Relaxed point defects in SrPbSe2 (R-3m)

Each is one defect in a periodic cell, named by the atoms that it adds and removes. Nearby atoms may have rearranged, and its site needn't be the most stable one. Unless it was free, the lattice is the bulk crystal's, which may come from another functional.

One Pb vacancy (Pb15Se32Sr16), relaxed in r2SCAN+rVV10:
63
Lattice="8.7644 -5.0601 -7.1816 0 10.1203 -7.1816 17.5288 10.1203 -7.1816" pbc="T T T"
Se 21.919 12.655 -19.74
Se 19.796 11.429 -16.178
Sr 15.37 8.874 -14.455
Sr 19.688 8.874 -14.455
Sr 17.529 12.614 -14.455
Se 13.138 2.535 -12.559
Se 10.96 6.328 -12.571
Se 24.098 6.328 -12.571
Se 15.333 6.371 -12.587
Se 19.725 6.371 -12.587
Se 8.764 10.111 -12.559
Se 13.184 10.093 -12.587
Se 17.529 10.12 -12.604
Se 21.874 10.093 -12.587
Se 15.38 13.897 -12.587
Se 19.677 13.897 -12.587
Se 17.529 17.705 -12.571
Se 17.529 2.617 -12.549
Se 11.031 13.872 -12.549
Pb 15.39 3.705 -10.772
Pb 19.668 3.705 -10.772
Pb 13.147 7.59 -10.772
Pb 17.529 7.578 -10.819
Pb 15.327 11.392 -10.819
Pb 19.731 11.392 -10.819
Pb 10.903 11.476 -10.772
Pb 13.042 15.18 -10.772
Pb 6.563 3.789 -10.726
Pb 10.966 3.789 -10.726
Pb 8.764 7.603 -10.726
Se 8.764 -2.525 -8.974
Se 6.616 1.284 -8.958
Se 10.913 1.284 -8.958
Se 15.262 1.309 -8.996
Se 4.42 5.088 -8.958
Se 13.109 5.088 -8.958
Se 17.529 5.07 -8.986
Se 6.568 8.809 -8.958
Se 10.961 8.809 -8.958
Se 2.196 8.853 -8.974
Se 15.333 8.853 -8.974
Se 8.764 12.563 -8.996
Se 13.155 12.646 -8.986
Se 8.764 5.06 -8.941
Sr 6.567 -1.255 -7.182
Sr 10.961 -1.255 -7.182
Sr 4.382 2.53 -7.182
Sr 13.147 2.53 -7.182
Sr 2.197 6.315 -7.182
Sr 15.332 6.315 -7.182
Sr 4.394 10.12 -7.182
Sr 8.764 10.12 -7.182
Sr 13.135 10.12 -7.182
Sr 8.764 2.567 -7.089
Sr 6.605 6.307 -7.089
Sr 10.924 6.307 -7.089
Se 6.498 3.751 -5.367
Pb 4.382 -2.53 -3.591
Pb 6.625 1.355 -3.591
Pb 0 5.06 -3.591
Pb 4.487 5.06 -3.591
Se 4.374 2.525 -1.804
Sr 0 0 0
